Relaxed structures from a DFT study of these cases:
- the sublimation Zr2(C8H14NO2)2(OiPr)6(s) → Zr2(C8H14NO2)2(OiPr)6(g) (C8H14NO2 has SMILES COCCN=C(C)C=C(C)[O-]); molecular crystal, 1 formula unit per primitive cell
- the sublimation 1/2 Zr2(C8H14NO2)2(OiPr)6(s) → ZrC17H35NO5(g) (C8H14NO2 has SMILES COCCN=C(C)C=C(C)[O-]); molecular crystal, 1 formula unit per primitive cell
- solid Zr2(C8H14NO2)2(OiPr)6 (C8H14NO2 has SMILES COCCN=C(C)C=C(C)[O-]); molecular crystal, 1 formula unit per primitive cell
- gaseous Zr2(C8H14NO2)2(OiPr)6 (C8H14NO2 has SMILES COCCN=C(C)C=C(C)[O-]); 1 formula unit per primitive cell
- gaseous ZrC17H35NO5, the monomer of Zr2(C8H14NO2)2(OiPr)6 (C8H14NO2 has SMILES COCCN=C(C)C=C(C)[O-]); 1 formula unit per primitive cell

They can include metastable forms, forms that only their symmetry keeps from distorting, and reference structures, such as a clean host or a free molecule. Many lattices were held, and may come from another functional.

The crystal (ZrC17H35NO5), relaxed in rev-vdW-DF2 with the lattice free:
{"group": "P-1", "cell": {"a": 10.139, "b": 10.219, "c": 11.927, "alpha": 109.13, "beta": 96.54, "gamma": 113.8}, "sites": [["C", "2i", 0.1623, 0.37, 0.3702], ["C", "2i", 0.1802, 0.1489, 0.0021], ["C", "2i", 0.1813, 0.0139, 0.8983], ["C", "2i", 0.1904, 0.5352, 0.7506], ["C", "2i", 0.192, 0.8557, 0.1813], ["C", "2i", 0.1922, 0.725, 0.076], ["C", "2i", 0.2011, 0.7913, 0.5415], ["C", "2i", 0.2112, 0.2892, 0.4407], ["C", "2i", 0.2334, 0.9351, 0.5143], ["C", "2i", 0.2348, 0.5108, 0.2451], ["C", "2i", 0.2371, 0.4372, 0.8029], ["C", "2i", 0.3165, 0.0025, 0.2373], ["C", "2i", 0.321, 0.1405, 0.3244], ["C", "2i", 0.338, 0.0261, 0.9125], ["C", "2i", 0.3748, 0.0813, 0.6061], ["C", "2i", 0.4075, 0.5064, 0.8483], ["C", "2i", 0.4702, 0.2876, 0.3731], ["H", "2i", 0.0582, 0.2826, 0.2937], ["H", "2i", 0.0665, 0.1383, 0.9871], ["H", "2i", 0.0672, 0.4859, 0.7249], ["H", "2i", 0.0968, 0.6898, 0.4741], ["H", "2i", 0.1043, 0.9015, 0.9013], ["H", "2i", 0.1224, 0.7069, 0.9886], ["H", "2i", 0.1356, 0.2642, 0.499], ["H", "2i", 0.1368, 0.4184, 0.1648], ["H", "2i", 0.1374, 0.4582, 0.434], ["H", "2i", 0.1401, 0.6141, 0.087], ["H", "2i", 0.1876, 0.8133, 0.6352], ["H", "2i", 0.189, 0.4315, 0.8815], ["H", "2i", 0.2054, 0.6018, 0.2971], ["H", "2i", 0.2148, 0.1495, 0.0934], ["H", "2i", 0.2278, 0.535, 0.6674], ["H", "2i", 0.2403, 0.6578, 0.819], ["H", "2i", 0.2491, 0.9098, 0.4206], ["H", "2i", 0.2577, 0.2618, 0.0021], ["H", "2i", 0.294, 0.762, 0.5347], ["H", "2i", 0.3058, 0.7508, 0.067], ["H", "2i", 0.3243, 0.3717, 0.5061], ["H", "2i", 0.3307, 0.5643, 0.2115], ["H", "2i", 0.3362, 0.9259, 0.8386], ["H", "2i", 0.3649, 0.1097, 0.7011], ["H", "2i", 0.3807, 0.0284, 0.0027], ["H", "2i", 0.3929, 0.1829, 0.5844], ["H", "2i", 0.4163, 0.1348, 0.907], ["H", "2i", 0.4183, 0.0163, 0.2093], ["H", "2i", 0.4361, 0.4327, 0.8855], ["H", "2i", 0.4485, 0.735, 0.6726], ["H", "2i", 0.4574, 0.3823, 0.3572], ["H", "2i", 0.4575, 0.5116, 0.7715], ["H", "2i", 0.4585, 0.6261, 0.9217], ["H", "2i", 0.474, 0.0617, 0.6026], ["H", "2i", 0.4831, 0.6702, 0.5261], ["N", "2i", 0.2022, 0.1405, 0.3595], ["O", "2i", 0.0673, 0.8208, 0.2125], ["O", "2i", 0.1035, 0.9622, 0.5117], ["O", "2i", 0.1263, 0.0109, 0.7826], ["O", "2i", 0.1772, 0.2828, 0.7113], ["O", "2i", 0.2793, 0.4459, 0.3217], ["Zr", "2i", 0.0285, 0.0633, 0.6646]]}

A free molecule (34 C, 70 H, 2 N, 10 O and 2 Zr atoms), relaxed in rev-vdW-DF2:
118
pbc="F F F"
H 5.191 -1.546 2.12
H -5.191 1.546 -2.12
H 4.477 4.434 0.43
H 5.438 4.473 1.95
H 3.833 5.283 1.879
H -4.477 -4.434 -0.43
H -5.438 -4.473 -1.95
H -3.833 -5.283 -1.879
H 4.431 -3.81 -0.363
H 5.838 -3.149 0.534
H 5.495 -2.635 -1.15
H -4.431 3.81 0.363
H -5.838 3.149 -0.534
H -5.495 2.635 1.15
H 4.265 1.44 3.452
H 4.881 -0.207 3.785
H 3.188 0.203 4.139
H -4.265 -1.44 -3.452
H -4.881 0.207 -3.785
H -3.188 -0.203 -4.139
H 1.696 -3.657 -2.038
H 1.928 -4.016 -3.774
H 0.336 -3.458 -3.185
H 0.373 -1.462 -4.825
H 1.956 -2.001 -5.46
H 1.767 -0.347 -4.808
H 4.177 0.919 -3.682
H 4.806 2.586 -3.848
H 3.052 2.273 -3.983
H 4.927 1.876 -0.1
H 5.306 0.7 -1.387
H 5.941 2.371 -1.493
H -1.696 3.657 2.038
H -1.928 4.016 3.774
H -0.336 3.458 3.185
H -0.373 1.462 4.825
H -1.956 2.001 5.46
H -1.767 0.347 4.808
H -4.177 -0.919 3.682
H -4.806 -2.586 3.848
H -3.052 -2.273 3.983
H -4.927 -1.876 0.1
H -5.306 -0.7 1.387
H -5.941 -2.371 1.493
H 1.034 3.435 -1.28
H -0.478 4.289 -1.706
H -0.247 3.668 -0.047
H -0.846 0.817 -3.24
H -0.866 2.561 -3.637
H 0.667 1.756 -3.182
H -1.034 -3.435 1.28
H 0.478 -4.289 1.706
H 0.247 -3.668 0.047
H 0.846 -0.817 3.24
H 0.866 -2.561 3.637
H -0.667 -1.756 3.182
H 2.535 3.042 0.395
H 1.868 3.82 1.868
H -2.535 -3.042 -0.395
H -1.868 -3.82 -1.868
H 1.986 1.639 3.076
H 0.904 1.642 1.693
H -1.986 -1.639 -3.076
H -0.904 -1.642 -1.693
H 2.942 -1.825 -3.162
H 3.611 3.243 -1.751
H -2.942 1.825 3.162
H -3.611 -3.243 1.751
H -1.779 2.215 -1.383
H 1.779 -2.215 1.383
O 3.854 3.193 1.997
O -3.854 -3.193 -1.997
O 3.189 -1.473 -0.521
O -3.189 1.473 0.521
O 1.232 -1.06 -2.317
O 2.72 1.412 -1.492
O -1.232 1.06 2.317
O -2.72 -1.412 1.492
C 4.373 -1.17 1.506
C -4.373 1.17 -1.506
C 4.158 -1.788 0.29
C -4.158 1.788 -0.29
C 3.624 -0.072 2.037
C -3.624 0.072 -2.037
N 2.647 0.514 1.372
N -2.647 -0.514 -1.372
O -0.22 1.08 -0.646
O 0.22 -1.08 0.646
C 4.423 4.41 1.536
C -4.423 -4.41 -1.536
C 5.042 -2.911 -0.183
C -5.042 2.911 0.183
C 4.018 0.37 3.431
C -4.018 -0.37 -3.431
C 1.426 -3.345 -3.058
C 1.465 -1.397 -4.681
C 3.974 1.979 -3.458
C 5.077 1.759 -1.184
C -1.426 3.345 3.058
C -1.465 1.397 4.681
C -3.974 -1.979 3.458
C -5.077 -1.759 1.184
C -0.054 3.463 -1.112
C -0.415 1.796 -2.984
C 0.054 -3.463 1.112
C 0.415 -1.796 2.984
C 2.528 3.005 1.5
C -2.528 -3.005 -1.5
C 1.97 1.671 1.974
C -1.97 -1.671 -1.974
C 1.84 -1.893 -3.286
C 3.819 2.168 -1.951
C -1.84 1.893 3.286
C -3.819 -2.168 1.951
C -0.686 2.14 -1.525
C 0.686 -2.14 1.525
Zr 1.647 -0.015 -0.694
Zr -1.647 0.015 0.694

A free molecule (34 C, 70 H, 2 N, 10 O and 2 Zr atoms), relaxed in rev-vdW-DF2:
118
pbc="F F F"
H 5.26 -1.538 1.952
H -5.26 1.538 -1.952
H 4.473 4.45 0.321
H 5.486 4.477 1.806
H 3.88 5.286 1.798
H -4.473 -4.45 -0.321
H -5.486 -4.477 -1.806
H -3.88 -5.286 -1.798
H 4.429 -3.791 -0.514
H 5.863 -3.129 0.338
H 5.466 -2.613 -1.332
H -4.429 3.791 0.514
H -5.863 3.129 -0.338
H -5.466 2.613 1.332
H 4.366 1.438 3.329
H 4.996 -0.209 3.634
H 3.313 0.194 4.04
H -4.366 -1.438 -3.329
H -4.996 0.209 -3.634
H -3.313 -0.194 -4.04
H 1.724 -3.621 -2.047
H 1.863 -4.013 -3.786
H 0.293 -3.487 -3.114
H 0.179 -1.531 -4.801
H 1.74 -2.037 -5.513
H 1.536 -0.375 -4.886
H 4.651 2.633 -3.996
H 2.893 2.316 -4.067
H 4.031 0.963 -3.813
H 4.914 1.912 -0.259
H 5.255 0.747 -1.566
H 5.87 2.424 -1.685
H -1.724 3.621 2.047
H -1.863 4.013 3.786
H -0.293 3.487 3.114
H -0.179 1.531 4.801
H -1.74 2.037 5.513
H -1.536 0.375 4.886
H -4.031 -0.963 3.813
H -4.651 -2.633 3.996
H -2.893 -2.316 4.067
H -5.255 -0.747 1.566
H -5.87 -2.424 1.685
H -4.914 -1.912 0.259
H -0.549 4.296 -1.664
H -0.264 3.666 -0.017
H 0.978 3.446 -1.291
H -0.955 0.834 -3.209
H -0.987 2.581 -3.593
H 0.559 1.773 -3.19
H -0.978 -3.446 1.291
H 0.549 -4.296 1.664
H 0.264 -3.666 0.017
H 0.955 -0.834 3.209
H 0.987 -2.581 3.593
H -0.559 -1.773 3.19
H 2.536 3.055 0.338
H 1.915 3.819 1.839
H -2.536 -3.055 -0.338
H -1.915 -3.819 -1.839
H 2.074 1.629 3.024
H 0.951 1.638 1.673
H -2.074 -1.629 -3.024
H -0.951 -1.638 -1.673
H 2.846 -1.781 -3.28
H 3.526 3.277 -1.853
H -2.846 1.781 3.28
H -3.526 -3.277 1.853
H -1.831 2.215 -1.314
H 1.831 -2.215 1.314
O 3.905 3.195 1.898
O -3.905 -3.195 -1.898
O 3.182 -1.452 -0.629
O -3.182 1.452 0.629
O 1.164 -1.045 -2.354
O 2.66 1.438 -1.568
O -1.164 1.045 2.354
O -2.66 -1.438 1.568
C 4.423 -1.16 1.365
C -4.423 1.16 -1.365
C 4.174 -1.771 0.152
C -4.174 1.771 -0.152
C 3.687 -0.067 1.925
C -3.687 0.067 -1.925
N 2.688 0.518 1.293
N -2.688 -0.518 -1.293
O -0.245 1.082 -0.633
O 0.245 -1.082 0.633
C 4.457 4.417 1.428
C -4.457 -4.417 -1.428
C 5.044 -2.891 -0.352
C -5.044 2.891 0.352
C 4.121 0.367 3.309
C -4.121 -0.367 -3.309
C 1.385 -3.341 -3.055
C 1.274 -1.43 -4.72
C 3.834 2.022 -3.578
C 5.024 1.803 -1.348
C -1.385 3.341 3.055
C -1.274 1.43 4.72
C -3.834 -2.022 3.578
C -5.024 -1.803 1.348
C -0.104 3.469 -1.088
C -0.517 1.811 -2.96
C 0.104 -3.469 1.088
C 0.517 -1.811 2.96
C 2.564 3.009 1.442
C -2.564 -3.009 -1.442
C 2.025 1.669 1.923
C -2.025 -1.669 -1.923
C 1.741 -1.883 -3.338
C 3.735 2.204 -2.065
C -1.741 1.883 3.338
C -3.735 -2.204 2.065
C -0.744 2.146 -1.49
C 0.744 -2.146 1.49
Zr 1.626 -0.002 -0.743
Zr -1.626 0.002 0.743

A free molecule (17 C, 35 H, 1 N, 5 O and 1 Zr atoms), relaxed in rev-vdW-DF2:
59
pbc="F F F"
H 1.429 3.12 3.151
H 1.722 -2.906 3.768
H 3.109 -2.357 4.772
H 3.376 -3.528 3.435
H -1.575 4.13 1.802
H -0.678 4.121 3.356
H -2.02 2.97 3.062
H 3.752 0.648 3.04
H 3.473 2.401 3.265
H 4.17 1.792 1.747
H -2.379 2.858 -2.324
H -4.155 2.676 -2.353
H -3.123 1.53 -3.26
H -4.204 -0.451 -1.983
H -5.234 0.689 -1.068
H -4.17 -0.451 -0.198
H -2.153 -2.474 -1.566
H -1.856 -4.228 -1.357
H -0.578 -3.176 -2.028
H -1.568 -2.804 2.162
H -2.759 -2.287 0.937
H -2.434 -4.027 1.188
H -0.549 -0.307 -3.799
H 0.73 -0.333 -5.052
H 0.851 -1.403 -3.627
H 1.408 2.844 -3.063
H 1.102 2.239 -4.717
H -0.21 2.222 -3.501
H 1.608 -2.15 1.536
H 3.309 -2.563 1.123
H 3.789 -0.113 0.81
H 2.608 -0.792 -0.318
H -3.177 1.838 -0.197
H -0.097 -3.71 0.357
H 2.372 0.558 -3.375
O 3.043 -1.527 2.914
O -0.76 1.704 1.099
O -1.876 0.543 -1.102
O -0.253 -1.68 0.159
O 1.053 0.538 -1.812
C 1.092 2.401 2.406
C -0.227 2.479 2.006
C 2.05 1.437 1.962
N 1.75 0.491 1.091
C 2.797 -2.641 3.759
C -1.166 3.491 2.601
C 3.439 1.576 2.544
C -3.201 2.126 -2.336
C -4.252 0.19 -1.088
C -1.397 -3.228 -1.296
C -1.975 -3.026 1.164
C 0.535 -0.406 -3.97
C 0.873 2.083 -3.651
C 2.651 -1.785 1.565
C 2.764 -0.511 0.738
C -3.119 1.214 -1.114
C -0.873 -2.954 0.111
C 1.282 0.683 -3.204
Zr -0.123 0.226 -0.275

A free molecule (17 C, 35 H, 1 N, 5 O and 1 Zr atoms), relaxed in rev-vdW-DF2:
59
pbc="F F F"
H 2.743 -3.412 0.095
H 2.229 3.772 1.781
H 1.773 3.307 0.095
H 3.328 2.733 0.798
H 2.208 -2.067 -3.07
H 3.311 -3.15 -2.157
H 3.775 -1.457 -2.518
H 3.457 -2.28 3.047
H 2.792 -3.75 2.314
H 1.806 -2.801 3.459
H -2.267 -3.238 -0.873
H -2.418 -3.397 -2.647
H -3.191 -2.023 -1.8
H -1.918 -0.352 -3.3
H -1.129 -1.703 -4.168
H -0.136 -0.436 -3.38
H -2.427 4.26 -1.552
H -2.04 3.371 -0.047
H -2.561 2.475 -1.498
H 0.668 2.995 -3.392
H -0.954 2.258 -3.49
H -0.775 4.036 -3.585
H -3.572 -0.036 0.353
H -4.546 0.162 1.845
H -3.706 1.568 1.127
H -1.361 -1.528 3.038
H -3.137 -1.694 2.978
H -2.165 -1.869 1.482
H 2.098 1.924 3.481
H 3.232 1.007 2.419
H 1.922 -0.613 3.728
H 0.386 0.175 3.245
H -0.166 -2.525 -2.008
H 0.039 4.092 -1.233
H -2.459 0.719 3.116
O 1.574 1.816 1.464
O 1.831 -0.417 -1.021
O -0.902 -0.968 -0.89
O 0.054 2.049 -1.006
O -1.239 0.651 1.469
C 2.299 -2.42 0.17
C 2.303 -1.623 -0.975
C 2.001 -1.931 1.473
N 1.342 -0.802 1.656
C 2.274 2.981 1.013
C 2.939 -2.121 -2.247
C 2.538 -2.734 2.64
C -2.305 -2.678 -1.82
C -1.054 -1.037 -3.293
C -1.977 3.341 -1.145
C -0.387 3.122 -3.107
C -3.632 0.487 1.321
C -2.256 -1.32 2.432
C 2.165 1.219 2.632
C 1.408 -0.075 2.915
C -1.041 -1.839 -1.993
C -0.522 3.198 -1.588
C -2.385 0.178 2.148
Zr 0.135 0.396 0.067
